Relaxed structures from a DFT study of interstitial W inside the layer in free-standing monolayer WS2 (2H) under 2% biaxial tension

They can include metastable forms and reference structures, such as a clean host or a free molecule. Learned potentials proposed many of the starting structures, and made any amorphous part.

A slab (S72W37, charge -2), relaxed in r2SCAN+rVV10:
109
Lattice="19.4003 0 0 -9.7001 16.8011 0 0 0 19" pbc="T T F"
S 0.001 2.204 7.8
S -7.786 15.687 7.805
S 7.771 15.678 7.795
S 3.254 1.879 7.973
S 6.475 1.871 7.96
S 9.694 1.866 7.956
S 12.915 1.869 7.957
S 16.142 1.874 7.97
S -1.648 4.733 7.966
S 1.64 4.734 7.969
S 4.857 4.674 7.965
S 8.082 4.668 7.962
S 11.307 4.668 7.96
S 14.534 4.672 7.96
S -3.244 7.484 7.959
S -0.004 7.487 7.96
S 3.234 7.484 7.963
S 6.464 7.463 7.964
S 9.694 7.46 7.965
S 12.925 7.464 7.961
S -4.842 10.248 7.959
S 4.829 10.246 7.962
S 8.077 10.249 7.968
S -1.617 10.265 7.96
S 1.606 10.264 7.962
S 11.311 10.25 7.966
S -6.424 13.005 7.962
S -3.217 13.05 7.954
S 3.205 13.048 7.956
S 6.411 13.001 7.966
S 9.693 13.033 7.978
S -0.006 13.055 7.958
S 4.769 15.85 7.96
S -4.781 15.852 7.959
S -1.602 15.859 7.955
S 1.589 15.857 7.955
W 9.684 16.795 8.374
W 3.327 -0.001 9.496
W 9.694 0 9.496
W 4.858 2.804 9.5
W 8.087 2.8 9.497
W 11.303 2.799 9.495
W 14.533 2.802 9.494
W 1.663 2.88 9.505
W 17.73 2.881 9.503
W -0.005 5.644 9.503
W 3.246 5.631 9.504
W 6.469 5.603 9.502
W 9.695 5.597 9.5
W 12.922 5.602 9.498
W 16.145 5.63 9.499
W -1.62 8.407 9.502
W 1.609 8.407 9.504
W 4.848 8.395 9.504
W 8.077 8.389 9.504
W 11.313 8.389 9.502
W 14.542 8.395 9.5
W -3.229 11.193 9.499
W -0.006 11.196 9.5
W 3.216 11.192 9.501
W 6.439 11.164 9.504
W 9.694 11.184 9.506
W 12.949 11.166 9.501
W 8.026 13.914 9.501
W 11.361 13.914 9.497
W -4.814 13.973 9.497
W -1.614 13.99 9.496
W 1.602 13.989 9.498
W 4.801 13.972 9.499
W -3.2 16.795 9.497
W 3.188 16.795 9.495
W 6.362 16.794 9.498
W 9.689 16.785 10.625
S 3.255 1.877 11.027
S 6.477 1.869 11.035
S 9.696 1.865 11.035
S 12.915 1.869 11.031
S 16.134 1.877 11.022
S -1.649 4.734 11.039
S 1.638 4.733 11.041
S 4.858 4.671 11.04
S 8.084 4.665 11.038
S 11.308 4.664 11.035
S 14.533 4.669 11.034
S -3.246 7.483 11.041
S -0.007 7.489 11.046
S 3.234 7.483 11.045
S 6.464 7.462 11.043
S 9.696 7.457 11.04
S 12.927 7.461 11.04
S -4.84 10.248 11.041
S 4.828 10.248 11.045
S 8.076 10.249 11.043
S 11.314 10.25 11.04
S -1.618 10.267 11.04
S 1.604 10.267 11.042
S -6.424 13.006 11.035
S 6.411 13.005 11.038
S 9.694 13.042 11.03
S -3.217 13.052 11.04
S -0.007 13.058 11.038
S 3.203 13.052 11.043
S -4.778 15.853 11.032
S -1.6 15.859 11.037
S 1.589 15.859 11.037
S 4.765 15.851 11.033
S -0.007 2.21 11.194
S -7.787 15.699 11.201
S 7.763 15.692 11.205

A slab (S72W37), relaxed in r2SCAN+rVV10:
109
Lattice="19.4003 0 0 -9.7001 16.8011 0 0 0 19" pbc="T T F"
S -7.766 16.051 6.868
W -8.749 15.483 8.677
S 3.164 1.81 8.934
S 6.433 1.847 8.91
S 9.688 1.862 8.915
S 12.936 1.876 8.93
S 4.827 4.647 8.92
S 8.074 4.658 8.915
S 11.317 4.667 8.932
S 3.232 7.469 8.929
S 6.468 7.461 8.917
S 9.71 7.464 8.931
S 1.622 10.27 8.933
S 4.863 10.272 8.921
S 8.114 10.277 8.931
S 0.001 13.064 8.929
S 3.245 13.076 8.92
S 6.485 13.077 8.932
S 9.735 13.158 8.906
S -4.933 15.835 8.934
S -1.645 15.857 8.92
S 1.612 15.871 8.917
S 4.874 15.889 8.931
S 8.18 15.852 8.906
S -0.016 1.888 9.018
S 16.183 1.893 8.967
S -1.618 4.67 8.978
S 1.605 4.668 8.955
S 14.554 4.673 8.958
S -3.231 7.468 8.965
S -0.001 7.469 8.954
S 12.941 7.466 8.958
S -4.847 10.263 8.978
S -1.615 10.264 8.954
S 11.348 10.268 8.967
S -6.456 13.043 9.018
S -3.238 13.056 8.955
W -6.592 16.728 10.45
W 12.93 0.005 10.461
W 16.189 0.017 10.489
W -1.626 2.824 10.545
W 1.614 2.81 10.51
W 4.819 2.77 10.457
W 8.061 2.787 10.451
W 11.304 2.795 10.466
W 14.543 2.802 10.493
W -3.236 5.608 10.51
W 0.003 5.613 10.507
W 3.234 5.603 10.473
W 6.456 5.587 10.455
W 9.69 5.59 10.466
W 12.926 5.595 10.491
W -4.845 8.393 10.51
W -1.609 8.404 10.501
W 1.626 8.408 10.48
W 4.858 8.402 10.461
W 8.086 8.394 10.461
W 11.316 8.392 10.493
W -6.45 11.18 10.545
W -3.22 11.196 10.507
W 0.012 11.205 10.48
W 3.247 11.208 10.464
W 6.483 11.204 10.462
W 9.726 11.21 10.489
W -4.842 13.993 10.51
W -1.614 13.999 10.473
W 1.622 14.006 10.461
W 4.862 14.013 10.462
W 8.094 14.006 10.494
W -3.275 16.789 10.457
W -0.017 16.797 10.455
W 19.34 0.079 10.63
W 11.355 13.908 10.63
S 3.219 1.808 12
S 6.441 1.851 11.992
S 9.677 1.859 11.997
S 12.912 1.86 12.014
S 4.845 4.642 12
S 8.066 4.65 11.997
S 1.637 4.689 12.038
S 11.296 4.654 12.015
S 14.536 4.664 12.04
S 0.018 7.484 12.039
S 3.25 7.473 12.012
S 6.467 7.456 11.999
S 9.685 7.451 12.014
S 12.924 7.455 12.04
S -1.592 10.273 12.039
S 1.637 10.279 12.016
S 4.865 10.27 12.002
S 8.096 10.258 12.005
S -3.204 13.073 12.038
S 0.014 13.078 12.012
S 3.243 13.078 12.001
S 6.462 13.064 12.009
S -4.908 15.884 12
S -1.64 15.875 11.999
S 1.607 15.873 11.998
S 4.849 15.883 12.005
S 16.143 1.86 12.052
S 0.02 1.973 12.132
S -1.62 4.702 12.064
S -3.226 7.471 12.05
S -4.821 10.246 12.064
S 11.3 10.249 12.052
S -6.364 13.03 12.132
S 9.658 13.034 12.075
S -8.117 15.848 12.092
S 8.034 15.847 12.075

A slab (S72W37), relaxed in HSE06:
109
Lattice="19.3326 0 0 -9.6663 16.7425 0 0 0 19" pbc="T T F"
S -7.75 15.99 6.865
W -8.716 15.431 8.676
S 3.151 1.808 8.945
S 6.412 1.841 8.921
S 9.655 1.856 8.927
S 12.891 1.871 8.944
S 4.81 4.632 8.932
S 8.046 4.643 8.927
S 11.279 4.651 8.946
S 3.22 7.444 8.942
S 6.445 7.435 8.93
S 9.677 7.438 8.944
S 1.616 10.234 8.947
S 4.847 10.237 8.934
S 8.086 10.24 8.944
S 0.001 13.018 8.942
S 3.234 13.03 8.934
S 6.465 13.033 8.946
S 9.703 13.11 8.922
S -4.914 15.777 8.945
S -1.638 15.801 8.932
S 1.607 15.816 8.93
S 4.857 15.834 8.944
S 8.151 15.799 8.921
S -0.019 1.885 9.032
S 16.127 1.89 8.982
S -1.614 4.656 8.994
S 1.598 4.654 8.969
S 14.504 4.658 8.974
S -3.219 7.442 8.981
S -0.002 7.443 8.969
S 12.897 7.441 8.974
S -4.83 10.226 8.994
S -1.61 10.228 8.969
S 11.312 10.231 8.982
S -6.432 12.993 9.032
S -3.226 13.009 8.969
W 12.885 0.006 10.47
W 16.131 0.019 10.497
W 1.608 2.802 10.519
W 4.803 2.76 10.463
W 8.034 2.778 10.459
W 11.265 2.786 10.474
W 14.492 2.793 10.503
W -3.225 5.589 10.522
W 0.003 5.594 10.518
W 3.223 5.584 10.482
W 6.433 5.567 10.463
W 9.657 5.571 10.474
W 12.881 5.576 10.502
W -4.827 8.364 10.522
W -1.603 8.375 10.513
W 1.621 8.379 10.49
W 4.841 8.373 10.469
W 8.059 8.365 10.47
W 11.276 8.363 10.503
W -3.209 11.157 10.518
W 0.012 11.166 10.49
W 3.236 11.169 10.473
W 6.461 11.166 10.47
W 9.693 11.17 10.497
W -4.824 13.943 10.519
W -1.608 13.951 10.482
W 1.617 13.958 10.469
W 4.846 13.964 10.47
W 8.068 13.959 10.503
W -6.569 16.67 10.452
W -3.263 16.732 10.463
W -0.017 16.739 10.463
W 19.271 0.078 10.637
W -1.622 2.817 10.556
W -6.426 11.139 10.556
W 11.314 13.859 10.637
S 3.208 1.798 12
S 6.419 1.845 11.994
S 9.643 1.853 12
S 12.867 1.854 12.019
S 4.828 4.625 12.002
S 8.037 4.633 12
S 11.256 4.638 12.02
S 14.485 4.648 12.046
S 1.632 4.673 12.043
S 3.24 7.448 12.017
S 6.445 7.429 12.002
S 9.65 7.425 12.019
S 12.879 7.429 12.046
S 0.019 7.459 12.045
S -1.586 10.238 12.045
S 1.633 10.244 12.021
S 4.849 10.235 12.005
S 8.068 10.223 12.009
S -3.192 13.029 12.043
S 0.015 13.033 12.017
S 3.233 13.033 12.005
S 6.441 13.02 12.013
S -4.894 15.831 12
S -1.636 15.821 12.002
S 1.601 15.818 12.002
S 4.832 15.828 12.009
S 16.085 1.854 12.057
S 0.02 1.967 12.135
S -1.614 4.687 12.071
S -3.214 7.446 12.058
S -4.803 10.21 12.071
S 11.26 10.213 12.057
S -6.342 12.985 12.135
S 9.624 12.986 12.081
S -8.087 15.794 12.092
S 8.003 15.794 12.081

A slab (S72W37, charge +2), relaxed in rev-vdW-DF2:
109
Lattice="19.4202 0 0 -9.7101 16.8184 0 0 0 19" pbc="T T F"
S -0.001 2.235 7.813
S -7.773 15.698 7.813
S 7.77 15.698 7.811
S 6.491 1.879 7.936
S 9.709 1.875 7.933
S 12.927 1.879 7.936
S 4.872 4.682 7.936
S 8.097 4.675 7.933
S 11.321 4.675 7.933
S 14.545 4.681 7.936
S -1.656 4.763 7.947
S 1.654 4.763 7.947
S -3.247 7.499 7.932
S -0.001 7.509 7.931
S 3.245 7.499 7.932
S 6.478 7.471 7.933
S 9.709 7.467 7.933
S 12.939 7.471 7.933
S -4.839 10.257 7.932
S -1.615 10.28 7.933
S 1.612 10.28 7.933
S 4.837 10.257 7.932
S 8.091 10.257 7.937
S 11.327 10.256 7.937
S -6.413 13.002 7.948
S 6.41 13.002 7.948
S -3.208 13.063 7.931
S -0.001 13.075 7.933
S 3.206 13.063 7.931
S -4.758 15.869 7.948
S -1.593 15.879 7.932
S 1.591 15.879 7.932
S 4.755 15.869 7.947
S 3.254 1.879 7.967
S 16.164 1.878 7.967
S 9.709 13.06 7.968
W 9.709 16.815 8.368
W 6.528 0.008 9.495
W 9.709 0.005 9.493
W 12.89 0.008 9.495
W 4.875 2.814 9.495
W 8.1 2.811 9.492
W 11.318 2.811 9.492
W 14.543 2.814 9.495
W -1.637 2.906 9.498
W 1.635 2.906 9.498
W 3.27 5.649 9.494
W 6.485 5.61 9.492
W 9.709 5.605 9.49
W 12.933 5.61 9.492
W 16.147 5.649 9.494
W -0.001 5.666 9.496
W -1.622 8.424 9.493
W 1.62 8.424 9.493
W 4.859 8.405 9.493
W 8.093 8.396 9.492
W 11.325 8.396 9.492
W 14.559 8.405 9.493
W -3.226 11.202 9.494
W -0.001 11.212 9.493
W 3.224 11.202 9.494
W 6.452 11.16 9.495
W 9.709 11.188 9.496
W 12.966 11.16 9.496
W -8.011 13.947 9.499
W 8.009 13.948 9.499
W -4.804 13.984 9.497
W -1.605 14.009 9.494
W 1.603 14.009 9.494
W 4.801 13.984 9.497
W -6.376 16.782 9.499
W 6.374 16.781 9.499
W 9.708 16.816 10.634
S 3.257 1.881 11.029
S 16.161 1.88 11.028
S 8.098 4.676 11.05
S 11.32 4.676 11.05
S -1.658 4.767 11.046
S 1.655 4.766 11.046
S -6.411 12.999 11.047
S 6.408 12.999 11.047
S 9.709 13.057 11.029
S -4.754 15.869 11.046
S 4.752 15.869 11.046
S 6.494 1.88 11.052
S 9.709 1.876 11.051
S 12.924 1.88 11.052
S 4.875 4.684 11.052
S 14.543 4.683 11.052
S -3.248 7.5 11.055
S -0.001 7.511 11.057
S 3.245 7.501 11.055
S 6.479 7.47 11.051
S 9.709 7.465 11.05
S 12.939 7.47 11.051
S -4.838 10.255 11.056
S -1.614 10.28 11.053
S 1.612 10.28 11.053
S 4.836 10.255 11.056
S 8.09 10.253 11.053
S 11.327 10.253 11.053
S -3.205 13.062 11.058
S -0.001 13.074 11.053
S 3.203 13.062 11.058
S -1.591 15.879 11.056
S 1.589 15.879 11.056
S -0.001 2.237 11.185
S -7.771 15.698 11.187
S 7.768 15.698 11.189

A slab (S72W37, charge +1, net moment 1 μB), relaxed in rev-vdW-DF2:
109
Lattice="19.4202 0 0 -9.7101 16.8184 0 0 0 19" pbc="T T F"
S 0 2.232 7.792
S -7.776 15.701 7.79
S 7.779 15.703 7.791
S 6.49 1.876 7.944
S 9.711 1.874 7.944
S 12.931 1.877 7.945
S 4.87 4.682 7.945
S 8.098 4.675 7.944
S 11.324 4.675 7.944
S 14.551 4.682 7.945
S -1.65 4.754 7.95
S 1.651 4.753 7.95
S -3.243 7.497 7.941
S 0.001 7.505 7.94
S 3.244 7.497 7.941
S 6.478 7.472 7.945
S 9.711 7.468 7.945
S 12.943 7.472 7.944
S -4.838 10.26 7.94
S -1.612 10.28 7.941
S 1.614 10.281 7.941
S 4.84 10.26 7.941
S 8.091 10.259 7.945
S 11.33 10.259 7.945
S -6.417 13.011 7.949
S 6.419 13.012 7.95
S -3.209 13.065 7.939
S 0.001 13.075 7.941
S 3.211 13.065 7.94
S -4.767 15.87 7.949
S -1.594 15.878 7.94
S 1.596 15.878 7.94
S 4.769 15.871 7.95
S 3.254 1.879 7.969
S 16.166 1.879 7.969
S 9.71 13.06 7.969
W 0.003 0 8.366
W 6.521 0.002 9.5
W 9.711 0.003 9.501
W 12.9 0.003 9.501
W 4.874 2.813 9.501
W 8.1 2.809 9.501
W 11.321 2.809 9.501
W 14.547 2.814 9.501
W -1.637 2.895 9.501
W 1.637 2.895 9.501
W 3.263 5.646 9.501
W 6.483 5.609 9.501
W 9.711 5.606 9.501
W 12.938 5.609 9.501
W 16.158 5.646 9.501
W 0.001 5.658 9.501
W -1.619 8.423 9.501
W 1.62 8.423 9.501
W 4.858 8.407 9.501
W 8.094 8.399 9.501
W 11.327 8.399 9.501
W 14.563 8.407 9.501
W -3.224 11.204 9.5
W 0.001 11.212 9.5
W 3.226 11.204 9.501
W 6.453 11.17 9.501
W 9.711 11.19 9.501
W 12.969 11.169 9.5
W -8.021 13.953 9.5
W -4.809 13.989 9.5
W -1.605 14.009 9.5
W 1.606 14.009 9.501
W 4.81 13.989 9.501
W 8.022 13.954 9.501
W -6.385 16.788 9.5
W 6.386 16.789 9.501
W 0.003 0 10.634
S 3.254 1.878 11.032
S 16.166 1.879 11.032
S 9.711 13.06 11.032
S 6.49 1.876 11.057
S 9.71 1.873 11.058
S 12.931 1.876 11.057
S 4.87 4.681 11.057
S 8.098 4.674 11.058
S 11.324 4.675 11.058
S 14.551 4.682 11.057
S -1.65 4.754 11.053
S 1.651 4.753 11.053
S -3.243 7.498 11.061
S 0.001 7.506 11.062
S 3.244 7.498 11.061
S 6.478 7.472 11.058
S 9.711 7.468 11.058
S 12.943 7.472 11.058
S -4.838 10.26 11.06
S -1.613 10.281 11.059
S 1.614 10.281 11.06
S 4.839 10.261 11.061
S 8.091 10.26 11.057
S 11.331 10.26 11.057
S -6.417 13.012 11.051
S 6.419 13.013 11.052
S -3.209 13.065 11.061
S 0 13.075 11.059
S 3.21 13.065 11.062
S -4.767 15.87 11.051
S -1.594 15.878 11.06
S 1.596 15.878 11.061
S 4.77 15.871 11.052
S 0 2.232 11.209
S -7.775 15.701 11.209
S 7.779 15.703 11.21

A slab (S72W37), relaxed in rev-vdW-DF2:
109
Lattice="19.4202 0 0 -9.7101 16.8184 0 0 0 19" pbc="T T F"
S 0 2.225 7.764
S -7.783 15.705 7.762
S 7.785 15.706 7.764
S 6.486 1.873 7.944
S 9.711 1.872 7.944
S 12.935 1.873 7.945
S -1.644 4.74 7.948
S 1.646 4.74 7.948
S 4.866 4.68 7.945
S 8.096 4.674 7.944
S 11.325 4.674 7.944
S 14.556 4.68 7.945
S -3.24 7.495 7.94
S 0.001 7.501 7.94
S 3.242 7.495 7.941
S 6.477 7.474 7.945
S 9.711 7.471 7.944
S 12.945 7.473 7.944
S -4.839 10.264 7.94
S -1.612 10.28 7.94
S 1.615 10.281 7.941
S 4.841 10.264 7.941
S 8.09 10.265 7.946
S 11.331 10.265 7.945
S -6.427 13.023 7.947
S 6.429 13.024 7.949
S -3.213 13.068 7.939
S 0.001 13.075 7.94
S 3.216 13.068 7.94
S -4.782 15.873 7.947
S -1.598 15.878 7.939
S 1.6 15.878 7.94
S 4.784 15.873 7.948
S 3.251 1.877 7.968
S 16.17 1.877 7.968
S 9.711 13.065 7.969
W 0.002 0 8.365
W 9.711 0 9.498
W 4.87 2.811 9.499
W 8.098 2.807 9.499
W 11.323 2.808 9.499
W 14.551 2.812 9.5
W -1.637 2.882 9.501
W 1.637 2.882 9.501
W -3.254 5.642 9.5
W 3.255 5.641 9.5
W 6.481 5.609 9.499
W 9.711 5.606 9.499
W 12.941 5.609 9.499
W 0.001 5.65 9.5
W -4.855 8.409 9.499
W -1.618 8.423 9.499
W 1.62 8.423 9.499
W 4.856 8.409 9.5
W 8.093 8.402 9.5
W 11.328 8.402 9.499
W -6.451 11.179 9.499
W -3.224 11.205 9.498
W 0.001 11.212 9.498
W 3.226 11.205 9.499
W 6.453 11.179 9.5
W 9.711 11.196 9.5
W -8.032 13.959 9.5
W -4.816 13.993 9.498
W -1.606 14.009 9.498
W 1.607 14.009 9.499
W 4.818 13.993 9.5
W 8.034 13.96 9.501
W -6.395 16.795 9.499
W -3.196 16.816 9.498
W 3.198 16.816 9.499
W 6.397 16.796 9.501
W 0.002 -0.001 10.637
S 3.251 1.876 11.032
S 16.17 1.877 11.032
S 9.712 13.065 11.033
S 6.487 1.873 11.053
S 9.71 1.871 11.053
S 12.934 1.873 11.054
S -1.645 4.741 11.052
S 1.646 4.741 11.052
S 4.866 4.68 11.054
S 8.096 4.674 11.054
S 11.325 4.674 11.054
S 14.555 4.681 11.054
S -3.24 7.495 11.058
S 0.001 7.501 11.058
S 3.241 7.495 11.058
S 6.477 7.473 11.055
S 9.711 7.47 11.054
S 12.945 7.473 11.054
S -4.838 10.264 11.057
S -1.612 10.281 11.057
S 1.614 10.281 11.057
S 4.84 10.264 11.058
S 8.091 10.264 11.054
S 11.332 10.264 11.054
S -6.425 13.023 11.051
S 6.428 13.023 11.053
S -3.213 13.068 11.057
S 0 13.075 11.056
S 3.214 13.068 11.058
S -4.781 15.872 11.05
S -1.598 15.877 11.057
S 1.599 15.878 11.057
S 4.783 15.873 11.052
S 0 2.225 11.238
S -7.781 15.705 11.237
S 7.784 15.707 11.238
